Relaxed structures from a DFT study of the hcp Ru(0001) / 7 atomic planes of N-terminated rock-salt TiN(111) / bcc Mo(110) junction

They can include metastable forms and reference structures, such as a clean host or a free molecule. Learned potentials proposed many of the starting structures, and made any amorphous part.

The stack (Mo68N48Ru75Ti36), relaxed in r2SCAN under constraints:
227
Lattice="8.0601 0 0 1.6828 11.7742 0 0 0 41" pbc="T T F"
Ru 2.737 1.567 6.5
Ru 5.424 1.567 6.5
Ru 8.111 1.567 6.5
Ru 1.462 3.922 6.5
Ru 4.148 3.922 6.5
Ru 6.835 3.922 6.5
Ru 2.873 6.277 6.5
Ru 5.56 6.277 6.5
Ru 8.246 6.277 6.5
Ru 1.598 8.632 6.5
Ru 4.284 8.632 6.5
Ru 6.971 8.632 6.5
Ru 3.009 10.987 6.5
Ru 5.696 10.987 6.5
Ru 8.382 10.987 6.5
Ru 2.681 0.002 8.632
Ru 5.368 0.002 8.632
Ru 8.055 0.002 8.632
Ru 1.406 2.357 8.632
Ru 4.093 2.357 8.632
Ru 6.779 2.357 8.632
Ru 2.817 4.712 8.632
Ru 5.504 4.712 8.632
Ru 8.191 4.712 8.632
Ru 1.542 7.067 8.632
Ru 4.228 7.067 8.632
Ru 6.915 7.067 8.632
Ru 2.953 9.422 8.632
Ru 5.64 9.422 8.632
Ru 8.326 9.422 8.632
Ru 1.463 3.922 10.748
Ru 2.742 1.571 10.754
Ru 5.436 1.565 10.763
Ru 8.12 1.56 10.757
Ru 4.147 3.921 10.77
Ru 6.842 3.917 10.767
Ru 2.867 6.275 10.761
Ru 5.562 6.28 10.769
Ru 8.246 6.288 10.759
Ru 1.6 8.629 10.768
Ru 4.29 8.629 10.752
Ru 6.97 8.636 10.752
Ru 3.012 10.984 10.776
Ru 5.699 10.99 10.758
Ru 8.386 10.987 10.774
Ru 2.698 0.005 12.905
Ru 5.379 0.012 12.929
Ru 4.119 2.345 12.898
Ru 6.79 2.34 12.897
Ru 1.419 2.355 12.884
Ru 2.815 4.728 12.91
Ru 5.506 4.702 12.886
Ru 8.198 4.742 12.887
Ru 1.531 7.061 12.921
Ru 4.206 7.052 12.891
Ru 6.924 7.06 12.916
Ru 2.948 9.407 12.913
Ru 5.648 9.44 12.881
Ru 8.347 9.42 12.917
Ru 1.689 11.756 12.922
Ru 8.201 1.528 14.944
Ru 1.404 3.924 14.936
Ru 6.803 3.876 14.934
Ru 5.586 6.246 14.934
Ru 4.3 8.571 14.935
Ru 6.966 8.701 14.932
Ru 2.802 1.663 14.962
Ru 4.141 3.956 14.953
Ru 3.032 10.931 15.015
Ru 5.625 10.983 14.988
Ru 8.391 10.968 15.011
Ru 5.525 1.579 15.071
Ru 2.872 6.213 15.052
Ru 8.153 6.299 15.099
Ru 1.621 8.671 15.063
N 1.452 7.102 16.519
N 5.771 0.197 16.686
N 3.804 5.127 16.723
N 6.628 6.107 16.73
N 1.766 10.094 16.679
N 3.321 2.207 16.846
N 6.136 3.191 16.755
N 4.533 11.033 16.758
N 0.5 1.187 16.883
N 0.964 4.12 16.879
N 4.203 8.104 16.881
N 7.036 9.046 16.887
Ti 4.045 0.582 17.691
Ti 6.855 1.594 17.714
Ti 2.102 5.478 17.731
Ti 5.312 9.443 17.703
Ti 1.631 2.526 17.757
Ti 4.436 3.535 17.839
Ti 7.298 4.488 17.777
Ti 4.919 6.489 17.766
Ti 7.705 7.443 17.764
Ti 2.468 8.46 17.787
Ti 8.135 10.412 17.819
Ti 2.887 11.367 17.867
N 8.361 5.809 19.042
N 3.127 6.777 19.043
N 2.263 0.891 19.113
N 5.095 1.865 19.06
N 7.906 2.845 19.101
N 2.687 3.844 19.087
N 5.529 4.826 19.077
N 5.973 7.758 19.076
N 8.791 8.747 19.053
N 3.535 9.723 19.083
N 6.349 10.72 19.072
N 9.179 11.687 19.104
Ti 1.388 7.115 20.246
Ti 5.766 0.261 20.267
Ti 0.495 1.23 20.299
Ti 3.342 2.194 20.286
Ti 6.167 3.191 20.288
Ti 0.959 4.184 20.265
Ti 3.788 5.161 20.271
Ti 6.62 6.111 20.268
Ti 4.208 8.103 20.258
Ti 7.057 9.06 20.263
Ti 1.795 10.036 20.306
Ti 4.64 11.03 20.276
N 4.011 0.57 21.524
N 6.838 1.553 21.53
N 1.605 2.537 21.526
N 4.43 3.521 21.515
N 7.276 4.497 21.507
N 2.046 5.48 21.496
N 4.885 6.466 21.497
N 7.708 7.442 21.495
N 2.475 8.419 21.502
N 5.296 9.404 21.51
N 8.101 10.392 21.522
N 2.872 11.367 21.531
Ti 2.259 0.899 22.738
Ti 5.098 1.883 22.706
Ti 7.915 2.873 22.705
Ti 2.696 3.847 22.701
Ti 5.527 4.832 22.691
Ti 8.359 5.825 22.672
Ti 3.123 6.795 22.664
Ti 5.949 7.772 22.686
Ti 8.783 8.746 22.694
Ti 3.528 9.724 22.714
Ti 6.348 10.711 22.714
Ti 9.171 11.687 22.737
N 3.304 2.257 23.949
N 6.151 3.244 23.925
N 0.958 4.227 23.902
N 3.819 5.2 23.899
N 6.672 6.159 23.894
N 1.449 7.116 23.897
N 4.274 8.082 23.904
N 7.093 9.055 23.914
N 1.832 10.034 23.941
N 5.749 0.24 23.963
N 0.482 1.255 23.966
N 4.638 11.014 23.951
Mo 4.029 0.69 25.117
Mo 2.596 8.433 25.137
Mo 5.417 9.421 25.13
Mo 8.21 10.426 25.134
Mo 2.943 11.451 25.119
Mo 6.776 1.684 25.158
Mo 1.503 2.659 25.189
Mo 4.376 3.614 25.18
Mo 7.279 4.563 25.162
Mo 2.106 5.519 25.162
Mo 4.982 6.488 25.163
Mo 7.829 7.453 25.155
Mo 5.8 4.059 27.435
Mo 0.711 4.905 27.433
Mo 3.681 5.742 27.442
Mo 1.892 0.689 27.504
Mo 4.897 1.527 27.484
Mo 7.895 2.37 27.469
Mo 2.822 3.214 27.45
Mo 6.65 6.574 27.459
Mo 1.562 7.413 27.47
Mo 4.544 8.256 27.475
Mo 7.543 9.097 27.476
Mo 2.513 9.94 27.47
Mo 5.562 10.783 27.483
Mo 8.61 11.624 27.508
Mo 0.322 0.276 29.743
Mo 3.33 1.122 29.742
Mo 6.335 1.963 29.74
Mo 1.275 2.799 29.733
Mo 4.27 3.632 29.722
Mo 7.262 4.467 29.719
Mo 2.193 5.304 29.719
Mo 5.185 6.142 29.722
Mo 8.18 6.982 29.726
Mo 3.119 7.822 29.728
Mo 6.12 8.662 29.731
Mo 9.12 9.506 29.734
Mo 4.059 10.353 29.737
Mo 7.059 11.202 29.739
Mo 1.819 0.684 31.987
Mo 4.818 1.526 31.987
Mo 7.817 2.367 31.987
Mo 2.755 3.208 31.987
Mo 5.754 4.049 31.987
Mo 8.753 4.89 31.987
Mo 3.692 5.731 31.987
Mo 6.69 6.572 31.987
Mo 1.629 7.413 31.987
Mo 4.628 8.254 31.987
Mo 7.627 9.095 31.987
Mo 2.565 9.936 31.987
Mo 5.564 10.777 31.987
Mo 8.563 11.618 31.987
Mo 0.32 0.264 34.251
Mo 3.318 1.105 34.251
Mo 6.317 1.946 34.251
Mo 1.256 2.787 34.251
Mo 4.255 3.628 34.251
Mo 7.253 4.469 34.251
Mo 2.192 5.31 34.251
Mo 5.191 6.151 34.251
Mo 8.19 6.992 34.251
Mo 3.128 7.833 34.251
Mo 6.127 8.674 34.251
Mo 9.126 9.515 34.251
Mo 4.065 10.356 34.251
Mo 7.064 11.197 34.251

The stack (Mo68N48Ru75Ti36), relaxed in r2SCAN under constraints:
227
Lattice="8.0601 0 0 1.6828 11.7742 0 0 0 41" pbc="T T F"
Ru 2.737 1.567 6.5
Ru 5.424 1.567 6.5
Ru 8.111 1.567 6.5
Ru 1.462 3.922 6.5
Ru 4.148 3.922 6.5
Ru 6.835 3.922 6.5
Ru 2.873 6.277 6.5
Ru 5.56 6.277 6.5
Ru 8.246 6.277 6.5
Ru 1.598 8.632 6.5
Ru 4.284 8.632 6.5
Ru 6.971 8.632 6.5
Ru 3.009 10.987 6.5
Ru 5.696 10.987 6.5
Ru 8.382 10.987 6.5
Ru 2.681 0.002 8.632
Ru 5.368 0.002 8.632
Ru 8.055 0.002 8.632
Ru 1.406 2.357 8.632
Ru 4.093 2.357 8.632
Ru 6.779 2.357 8.632
Ru 2.817 4.712 8.632
Ru 5.504 4.712 8.632
Ru 8.191 4.712 8.632
Ru 1.542 7.067 8.632
Ru 4.228 7.067 8.632
Ru 6.915 7.067 8.632
Ru 2.953 9.422 8.632
Ru 5.64 9.422 8.632
Ru 8.326 9.422 8.632
Ru 8.248 6.276 10.75
Ru 2.741 1.572 10.758
Ru 5.427 1.568 10.773
Ru 8.114 1.565 10.776
Ru 1.467 3.925 10.755
Ru 4.162 3.92 10.764
Ru 6.845 3.915 10.756
Ru 2.872 6.275 10.769
Ru 5.566 6.271 10.767
Ru 1.592 8.63 10.76
Ru 4.286 8.634 10.767
Ru 6.971 8.642 10.758
Ru 3.015 10.984 10.753
Ru 5.695 10.991 10.752
Ru 8.385 10.984 10.769
Ru 2.688 0.022 12.884
Ru 5.387 0.002 12.916
Ru 6.789 2.336 12.922
Ru 1.422 2.358 12.911
Ru 4.103 2.367 12.93
Ru 2.846 4.699 12.9
Ru 5.514 4.694 12.902
Ru 8.204 4.711 12.885
Ru 1.539 7.082 12.91
Ru 4.231 7.056 12.886
Ru 6.922 7.094 12.886
Ru 2.93 9.406 12.89
Ru 5.646 9.416 12.909
Ru 8.316 9.414 12.923
Ru 9.731 11.761 12.914
Ru 6.926 3.88 14.946
Ru 5.531 6.235 14.938
Ru 8.186 6.279 14.941
Ru 4.315 8.6 14.933
Ru 3.02 10.922 14.939
Ru 5.688 11.048 14.933
Ru 5.437 1.543 15.016
Ru 8.136 1.509 15.015
Ru 2.671 1.565 15
Ru 1.527 4.017 14.961
Ru 2.867 6.31 14.952
Ru 4.251 3.948 15.089
Ru 1.599 8.565 15.053
Ru 6.886 8.657 15.077
Ru 8.4 11.021 15.059
N 8.208 9.44 16.537
N 6.844 0.653 16.677
N 4.461 2.526 16.671
N 4.831 5.518 16.747
N 2.498 7.456 16.729
N 5.325 8.427 16.737
N 1.549 1.59 16.754
N 7.257 3.523 16.886
N 2.012 4.536 16.857
N 7.711 6.459 16.881
N 2.904 10.431 16.88
N 5.737 11.365 16.89
Ti 2.327 -0.001 17.697
Ti 2.735 2.914 17.694
Ti 5.547 3.921 17.715
Ti 8.859 7.809 17.731
Ti 5.152 0.963 17.815
Ti 8.381 4.863 17.756
Ti 3.13 5.868 17.84
Ti 5.991 6.812 17.799
Ti 3.621 8.817 17.766
Ti 6.415 9.761 17.751
Ti 9.228 10.786 17.785
Ti 7.958 1.927 17.866
N 7.489 11.072 19.048
N 0.554 0.278 19.074
N 3.369 1.275 19.059
N 6.198 2.244 19.09
N 0.966 3.225 19.104
N 3.795 4.198 19.056
N 6.601 5.178 19.102
N 1.377 6.177 19.095
N 4.215 7.154 19.088
N 7.048 8.134 19.058
N 1.817 9.103 19.052
N 4.667 10.08 19.08
Ti 6.874 0.592 20.293
Ti 1.663 1.581 20.264
Ti 4.476 2.586 20.255
Ti 7.263 3.557 20.29
Ti 2.048 4.523 20.283
Ti 4.868 5.519 20.293
Ti 7.718 6.512 20.276
Ti 2.477 7.491 20.283
Ti 5.299 8.442 20.281
Ti 8.125 9.446 20.251
Ti 2.887 10.437 20.256
Ti 5.745 11.389 20.253
N 5.125 0.946 21.498
N 7.962 1.924 21.508
N 2.721 2.902 21.507
N 5.54 3.886 21.524
N 8.36 4.869 21.528
N 3.121 5.849 21.524
N 5.961 6.822 21.523
N 8.785 7.808 21.514
N 3.563 8.795 21.512
N 6.395 9.769 21.5
N 9.233 10.744 21.496
N 4 11.729 21.492
Ti 0.558 0.292 22.682
Ti 3.382 1.27 22.683
Ti 6.2 2.237 22.705
Ti 0.959 3.225 22.714
Ti 3.788 4.207 22.703
Ti 6.601 5.197 22.722
Ti 1.386 6.17 22.726
Ti 4.211 7.152 22.721
Ti 7.035 8.143 22.703
Ti 1.804 9.12 22.682
Ti 4.642 10.111 22.678
Ti 7.491 11.09 22.663
N 6.941 0.613 23.898
N 1.707 1.579 23.903
N 4.515 2.556 23.92
N 7.32 3.537 23.933
N 2.067 4.518 23.947
N 2.415 7.535 23.945
N 5.274 8.519 23.915
N 8.14 9.496 23.901
N 2.94 10.461 23.893
N 5.791 11.426 23.886
N 4.866 5.508 23.962
N 7.661 6.527 23.958
Mo 5.26 0.949 25.148
Mo 8.089 1.936 25.129
Mo 2.837 2.928 25.127
Mo 5.643 3.924 25.134
Mo 8.428 4.951 25.118
Mo 3.147 5.968 25.111
Mo 5.887 6.957 25.155
Mo 8.672 7.929 25.192
Mo 3.503 8.88 25.174
Mo 6.4 9.832 25.157
Mo 9.29 10.789 25.158
Mo 4.101 11.753 25.157
Mo 1.954 8.473 27.443
Mo 4.93 9.318 27.428
Mo 7.9 10.163 27.429
Mo 2.81 10.998 27.44
Mo 4.096 0.057 27.455
Mo 7.069 0.896 27.466
Mo 1.991 1.738 27.471
Mo 4.994 2.581 27.472
Mo 8.025 3.423 27.468
Mo 3.018 4.267 27.479
Mo 6.062 5.109 27.508
Mo 1.027 5.946 27.501
Mo 4.03 6.786 27.479
Mo 7.028 7.629 27.464
Mo 5.629 0.465 29.723
Mo 0.568 1.305 29.725
Mo 3.568 2.146 29.727
Mo 6.569 2.99 29.731
Mo 1.508 3.837 29.732
Mo 4.508 4.687 29.736
Mo 7.515 5.535 29.739
Mo 2.463 6.38 29.739
Mo 5.468 7.221 29.736
Mo 8.467 8.056 29.728
Mo 3.402 8.889 29.718
Mo 6.393 9.725 29.714
Mo 9.385 10.562 29.714
Mo 4.317 11.4 29.718
Mo 4.139 0.056 31.982
Mo 7.138 0.897 31.982
Mo 2.077 1.738 31.982
Mo 5.076 2.579 31.982
Mo 8.074 3.42 31.982
Mo 3.013 4.261 31.982
Mo 6.012 5.102 31.982
Mo 0.951 5.943 31.982
Mo 3.95 6.784 31.982
Mo 6.948 7.625 31.982
Mo 1.887 8.466 31.982
Mo 4.886 9.307 31.982
Mo 7.885 10.148 31.982
Mo 2.823 10.989 31.982
Mo 5.639 0.477 34.246
Mo 0.577 1.318 34.246
Mo 3.576 2.159 34.246
Mo 6.575 3 34.246
Mo 1.514 3.841 34.246
Mo 4.513 4.682 34.246
Mo 7.511 5.523 34.246
Mo 2.45 6.364 34.246
Mo 5.449 7.205 34.246
Mo 8.448 8.046 34.246
Mo 3.386 8.887 34.246
Mo 6.385 9.728 34.246
Mo 9.384 10.569 34.246
Mo 4.323 11.41 34.246

The stack (Mo68N48Ru75Ti36), relaxed in r2SCAN under constraints:
227
Lattice="8.0601 0 0 1.6828 11.7742 0 0 0 41" pbc="T T F"
Ru 2.737 1.567 6.5
Ru 5.424 1.567 6.5
Ru 8.111 1.567 6.5
Ru 1.462 3.922 6.5
Ru 4.148 3.922 6.5
Ru 6.835 3.922 6.5
Ru 2.873 6.277 6.5
Ru 5.56 6.277 6.5
Ru 8.246 6.277 6.5
Ru 1.598 8.632 6.5
Ru 4.284 8.632 6.5
Ru 6.971 8.632 6.5
Ru 3.009 10.987 6.5
Ru 5.696 10.987 6.5
Ru 8.382 10.987 6.5
Ru 2.681 0.002 8.632
Ru 5.368 0.002 8.632
Ru 8.055 0.002 8.632
Ru 1.406 2.357 8.632
Ru 4.093 2.357 8.632
Ru 6.779 2.357 8.632
Ru 2.817 4.712 8.632
Ru 5.504 4.712 8.632
Ru 8.191 4.712 8.632
Ru 1.542 7.067 8.632
Ru 4.228 7.067 8.632
Ru 6.915 7.067 8.632
Ru 2.953 9.422 8.632
Ru 5.64 9.422 8.632
Ru 8.326 9.422 8.632
Ru 2.737 1.569 10.766
Ru 5.425 1.575 10.755
Ru 8.106 1.563 10.759
Ru 1.467 3.92 10.755
Ru 4.151 3.926 10.753
Ru 6.844 3.922 10.767
Ru 2.876 6.28 10.758
Ru 5.561 6.275 10.774
Ru 8.249 6.276 10.773
Ru 1.603 8.634 10.755
Ru 4.298 8.63 10.76
Ru 6.977 8.626 10.759
Ru 3.008 10.986 10.764
Ru 5.703 10.986 10.765
Ru 8.385 10.986 10.752
Ru 5.376 0.033 12.897
Ru 8.057 0.003 12.91
Ru 1.382 2.341 12.901
Ru 4.091 2.346 12.901
Ru 6.773 2.356 12.901
Ru 2.833 4.721 12.88
Ru 5.539 4.702 12.918
Ru 8.196 4.72 12.923
Ru 6.919 7.037 12.925
Ru 1.544 7.071 12.903
Ru 4.238 7.071 12.924
Ru 2.982 9.415 12.899
Ru 5.656 9.422 12.894
Ru 8.337 9.416 12.879
Ru 4.361 11.77 12.895
Ru 1.489 3.857 14.936
Ru 4.141 3.974 14.936
Ru 7.057 8.602 14.94
Ru 8.336 10.98 14.942
Ru 2.774 1.549 14.955
Ru 8.121 1.542 15.042
Ru 2.842 6.242 14.958
Ru 5.56 6.286 15.018
Ru 1.636 8.701 14.958
Ru 4.361 8.658 15.025
Ru 5.671 10.935 14.951
Ru 2.979 11.016 14.975
Ru 5.365 1.575 15.063
Ru 6.829 3.936 15.071
Ru 8.296 6.224 15.076
N 6.686 2.365 16.532
N 0.946 0.451 16.721
N 3.881 1.413 16.734
N 6.997 5.361 16.665
N 1.788 6.327 16.745
N 4.608 7.305 16.699
N 2.231 9.205 16.84
N 5.048 10.173 16.766
N 1.394 3.404 16.883
N 4.217 4.343 16.89
N 7.435 8.308 16.884
N 7.932 11.222 16.885
Ti 2.693 0.061 17.614
Ti 3.107 2.996 17.723
Ti 8.741 4.995 17.723
Ti 6.29 6.956 17.741
Ti 1.564 10.825 17.743
Ti 5.545 1.044 17.849
Ti 0.312 2.035 17.838
Ti 5.933 3.999 17.78
Ti 3.491 5.957 17.789
Ti 9.151 7.923 17.784
Ti 3.943 8.894 17.848
Ti 6.771 9.906 17.763
N 2.056 1.711 19.049
N 7.688 3.686 19.046
N 7.283 0.744 19.083
N 4.885 2.704 19.063
N 2.456 4.678 19.094
N 5.29 5.653 19.061
N 8.117 6.623 19.082
N 2.891 7.6 19.098
N 5.723 8.588 19.098
N 8.554 9.575 19.116
N 3.318 10.565 19.059
N 6.135 11.536 19.068
Ti 0.949 0.399 20.248
Ti 3.765 1.398 20.243
Ti 6.61 2.384 20.286
Ti 1.368 3.382 20.265
Ti 4.227 4.317 20.265
Ti 7.047 5.301 20.253
Ti 1.816 6.308 20.287
Ti 4.638 7.269 20.293
Ti 7.443 8.259 20.285
Ti 2.232 9.225 20.3
Ti 5.058 10.236 20.272
Ti 7.902 11.211 20.29
N 2.703 0.084 21.504
N 5.52 1.061 21.501
N 0.3 2.039 21.495
N 3.111 3.023 21.493
N 5.941 4.011 21.499
N 0.712 4.99 21.506
N 3.547 5.962 21.516
N 6.384 6.948 21.52
N 1.144 7.933 21.526
N 3.985 8.914 21.523
N 6.808 9.892 21.526
N 1.572 10.871 21.523
Ti 7.284 0.746 22.7
Ti 2.046 1.715 22.684
Ti 4.87 2.688 22.675
Ti 7.677 3.666 22.667
Ti 2.464 4.647 22.683
Ti 5.3 5.641 22.689
Ti 8.136 6.617 22.703
Ti 2.898 7.606 22.725
Ti 5.717 8.591 22.729
Ti 8.564 9.563 22.725
Ti 3.322 10.552 22.709
Ti 6.152 11.529 22.704
N 0.91 0.428 23.918
N 3.722 1.402 23.901
N 6.544 2.369 23.898
N 1.318 3.33 23.888
N 4.171 4.293 23.894
N 7.029 5.261 23.902
N 1.834 6.238 23.919
N 4.695 7.223 23.948
N 5.043 10.245 23.949
N 7.847 11.224 23.933
N 7.509 8.228 23.959
N 2.242 9.251 23.962
Mo 2.587 0.058 25.127
Mo 5.398 1.048 25.131
Mo 8.225 2.033 25.147
Mo 3.965 8.79 25.109
Mo 6.741 9.804 25.116
Mo 9.524 10.835 25.132
Mo 3.01 3.001 25.156
Mo 5.879 3.968 25.161
Mo 0.707 4.924 25.159
Mo 3.607 5.875 25.175
Mo 6.498 6.827 25.195
Mo 1.228 7.801 25.158
Mo 4.294 3.763 27.441
Mo 7.265 4.598 27.431
Mo 2.175 5.444 27.429
Mo 5.151 6.288 27.443
Mo 0.425 0.405 27.473
Mo 3.429 1.248 27.472
Mo 6.413 2.091 27.468
Mo 1.325 2.929 27.456
Mo 8.136 7.133 27.464
Mo 3.074 7.976 27.479
Mo 6.075 8.816 27.499
Mo 9.101 9.653 27.509
Mo 4.083 10.494 27.48
Mo 7.137 11.337 27.468
Mo 1.852 0.84 29.727
Mo 4.853 1.681 29.725
Mo 7.852 2.521 29.724
Mo 2.787 3.361 29.719
Mo 5.779 4.199 29.715
Mo 8.771 5.037 29.714
Mo 3.702 5.872 29.718
Mo 6.696 6.706 29.728
Mo 1.636 7.54 29.736
Mo 4.64 8.381 29.739
Mo 7.648 9.226 29.739
Mo 2.595 10.073 29.736
Mo 5.596 10.923 29.733
Mo 8.595 11.77 29.731
Mo 0.345 0.406 31.982
Mo 3.344 1.247 31.982
Mo 6.343 2.088 31.982
Mo 1.282 2.929 31.982
Mo 4.281 3.77 31.982
Mo 7.279 4.611 31.982
Mo 2.218 5.452 31.982
Mo 5.217 6.293 31.982
Mo 8.216 7.134 31.982
Mo 3.154 7.975 31.982
Mo 6.153 8.816 31.982
Mo 9.152 9.657 31.982
Mo 4.091 10.498 31.982
Mo 7.09 11.339 31.982
Mo 1.845 0.827 34.247
Mo 4.844 1.668 34.247
Mo 7.842 2.509 34.247
Mo 2.781 3.35 34.247
Mo 5.78 4.191 34.247
Mo 0.719 5.032 34.247
Mo 3.718 5.873 34.247
Mo 6.716 6.714 34.247
Mo 1.655 7.555 34.247
Mo 4.654 8.396 34.247
Mo 7.653 9.237 34.247
Mo 2.591 10.078 34.247
Mo 5.59 10.919 34.247
Mo 8.589 11.76 34.247

The stack (Mo68N48Ru74Ti36), relaxed in r2SCAN under constraints:
226
Lattice="8.0601 0 0 1.6828 11.7742 0 0 0 41" pbc="T T F"
Ru 2.737 1.567 6.5
Ru 5.424 1.567 6.5
Ru 8.111 1.567 6.5
Ru 1.462 3.922 6.5
Ru 4.148 3.922 6.5
Ru 6.835 3.922 6.5
Ru 2.873 6.277 6.5
Ru 5.56 6.277 6.5
Ru 8.246 6.277 6.5
Ru 1.598 8.632 6.5
Ru 4.284 8.632 6.5
Ru 6.971 8.632 6.5
Ru 3.009 10.987 6.5
Ru 5.696 10.987 6.5
Ru 8.382 10.987 6.5
Ru 2.681 0.002 8.632
Ru 5.368 0.002 8.632
Ru 8.055 0.002 8.632
Ru 1.406 2.357 8.632
Ru 4.093 2.357 8.632
Ru 6.779 2.357 8.632
Ru 2.817 4.712 8.632
Ru 5.504 4.712 8.632
Ru 8.191 4.712 8.632
Ru 1.542 7.067 8.632
Ru 4.228 7.067 8.632
Ru 6.915 7.067 8.632
Ru 2.953 9.422 8.632
Ru 5.64 9.422 8.632
Ru 8.326 9.422 8.632
Ru 1.466 3.931 10.745
Ru 4.16 3.924 10.749
Ru 2.74 1.564 10.751
Ru 5.43 1.562 10.773
Ru 8.114 1.566 10.77
Ru 6.84 3.919 10.758
Ru 2.871 6.281 10.778
Ru 5.561 6.277 10.756
Ru 8.246 6.284 10.759
Ru 1.596 8.631 10.769
Ru 4.288 8.631 10.764
Ru 6.973 8.639 10.77
Ru 3.015 10.982 10.755
Ru 5.701 10.988 10.752
Ru 8.386 10.98 10.78
Ru 2.696 0.011 12.874
Ru 6.793 2.335 12.914
Ru 1.421 2.365 12.885
Ru 4.103 2.362 12.904
Ru 2.827 4.714 12.893
Ru 5.508 4.698 12.874
Ru 8.2 4.702 12.869
Ru 1.54 7.088 12.93
Ru 4.228 7.06 12.917
Ru 6.909 7.11 12.879
Ru 2.956 9.418 12.89
Ru 5.662 9.393 12.894
Ru 8.299 9.412 12.926
Ru 7.072 11.767 12.925
Ru 9.741 11.773 12.911
Ru 6.918 3.915 14.924
Ru 5.5 6.189 14.944
Ru 8.163 6.336 14.916
Ru 3.051 10.945 14.929
Ru 5.716 11.051 14.944
Ru 2.686 1.548 14.956
Ru 8.125 1.525 15.029
Ru 5.433 1.579 15.017
Ru 4.217 3.888 14.972
Ru 1.497 4.031 14.958
Ru 2.833 6.275 15.035
Ru 1.664 8.627 15.014
Ru 4.368 8.611 14.968
Ru 8.42 11.007 15.06
N 8.314 9.658 16.628
N 6.892 0.862 16.657
N 1.627 1.802 16.733
N 4.571 2.764 16.72
N 2.559 7.694 16.717
N 2.126 4.848 16.75
N 4.924 5.806 16.831
N 7.793 6.737 16.828
N 5.357 8.689 16.756
N 7.328 3.765 16.873
N 2.976 10.662 16.89
N 5.817 11.613 16.851
Ti 2.809 3.174 17.623
Ti 6.532 9.982 17.646
Ti 2.421 0.227 17.704
Ti 5.622 4.184 17.693
Ti 8.458 5.127 17.721
Ti 6.085 7.102 17.734
Ti 8.901 8.101 17.736
Ti 5.216 1.206 17.846
Ti 8.043 2.163 17.842
Ti 3.687 9.045 17.76
Ti 9.308 11.032 17.75
Ti 3.208 6.12 17.873
N 3.447 1.518 19.044
N 3.87 4.44 19.046
N 7.563 11.311 19.04
N 0.625 0.531 19.072
N 6.285 2.493 19.087
N 1.055 3.479 19.056
N 6.686 5.437 19.09
N 1.452 6.42 19.088
N 4.282 7.409 19.099
N 7.124 8.386 19.057
N 1.889 9.352 19.077
N 4.727 10.33 19.086
Ti 1.754 1.834 20.243
Ti 4.546 2.84 20.241
Ti 8.195 9.709 20.248
Ti 6.958 0.847 20.289
Ti 7.349 3.794 20.269
Ti 2.124 4.764 20.267
Ti 4.957 5.776 20.285
Ti 7.812 6.742 20.265
Ti 2.536 7.735 20.301
Ti 5.373 8.701 20.262
Ti 2.949 10.692 20.258
Ti 5.819 11.619 20.251
N 2.392 0.207 21.483
N 5.203 1.194 21.487
N 8.041 2.175 21.493
N 2.802 3.15 21.495
N 5.621 4.135 21.51
N 8.434 5.118 21.514
N 3.201 6.094 21.515
N 6.036 7.074 21.512
N 8.855 8.057 21.512
N 3.637 9.043 21.509
N 6.466 10.018 21.496
N 9.304 10.994 21.494
Ti 0.632 0.548 22.667
Ti 3.458 1.52 22.672
Ti 6.277 2.492 22.695
Ti 1.037 3.48 22.686
Ti 3.862 4.453 22.692
Ti 6.676 5.449 22.715
Ti 1.465 6.417 22.724
Ti 4.281 7.402 22.727
Ti 7.111 8.39 22.686
Ti 1.878 9.368 22.686
Ti 4.72 10.361 22.675
Ti 7.569 11.338 22.659
N 7.018 0.868 23.89
N 1.783 1.834 23.89
N 4.595 2.808 23.91
N 7.413 3.781 23.918
N 2.146 4.762 23.94
N 4.956 5.743 23.95
N 5.341 8.769 23.916
N 8.201 9.747 23.9
N 3.005 10.718 23.889
N 5.861 11.684 23.882
N 7.742 6.772 23.953
N 2.484 7.78 23.951
Mo 5.334 1.204 25.145
Mo 8.169 2.178 25.133
Mo 2.917 3.171 25.122
Mo 5.742 4.158 25.126
Mo 8.511 5.192 25.117
Mo 3.248 6.21 25.092
Mo 5.972 7.204 25.137
Mo 2.482 0.234 25.153
Mo 8.74 8.187 25.189
Mo 3.555 9.14 25.177
Mo 6.453 10.09 25.155
Mo 9.351 11.043 25.154
Mo 4.134 0.349 27.446
Mo 1.987 8.761 27.444
Mo 4.965 9.605 27.426
Mo 7.936 10.45 27.423
Mo 2.847 11.29 27.432
Mo 7.104 1.184 27.46
Mo 2.025 2.026 27.466
Mo 5.021 2.87 27.468
Mo 8.044 3.712 27.464
Mo 3.037 4.555 27.464
Mo 6.079 5.396 27.499
Mo 1.057 6.234 27.498
Mo 4.057 7.074 27.477
Mo 7.058 7.914 27.462
Mo 5.659 0.754 29.717
Mo 0.597 1.594 29.719
Mo 3.597 2.436 29.721
Mo 6.599 3.277 29.725
Mo 1.538 4.124 29.727
Mo 4.537 4.974 29.731
Mo 7.542 5.822 29.732
Mo 2.491 6.667 29.734
Mo 5.496 7.511 29.731
Mo 8.497 8.345 29.725
Mo 3.433 9.179 29.715
Mo 6.425 10.014 29.709
Mo 9.416 10.851 29.709
Mo 4.348 11.689 29.713
Mo 4.169 0.344 31.978
Mo 7.168 1.185 31.978
Mo 2.107 2.026 31.978
Mo 5.106 2.867 31.978
Mo 8.105 3.708 31.978
Mo 3.043 4.549 31.978
Mo 6.042 5.39 31.978
Mo 0.981 6.231 31.978
Mo 3.98 7.072 31.978
Mo 6.978 7.913 31.978
Mo 1.917 8.754 31.978
Mo 4.916 9.595 31.978
Mo 7.915 10.436 31.978
Mo 2.853 11.277 31.978
Mo 5.669 0.764 34.242
Mo 0.608 1.605 34.242
Mo 3.606 2.446 34.242
Mo 6.605 3.287 34.242
Mo 1.544 4.128 34.242
Mo 4.543 4.969 34.242
Mo 7.541 5.81 34.242
Mo 2.48 6.651 34.242
Mo 5.479 7.492 34.242
Mo 8.478 8.333 34.242
Mo 3.417 9.174 34.242
Mo 6.415 10.015 34.242
Mo 9.414 10.856 34.242
Mo 4.353 11.697 34.242
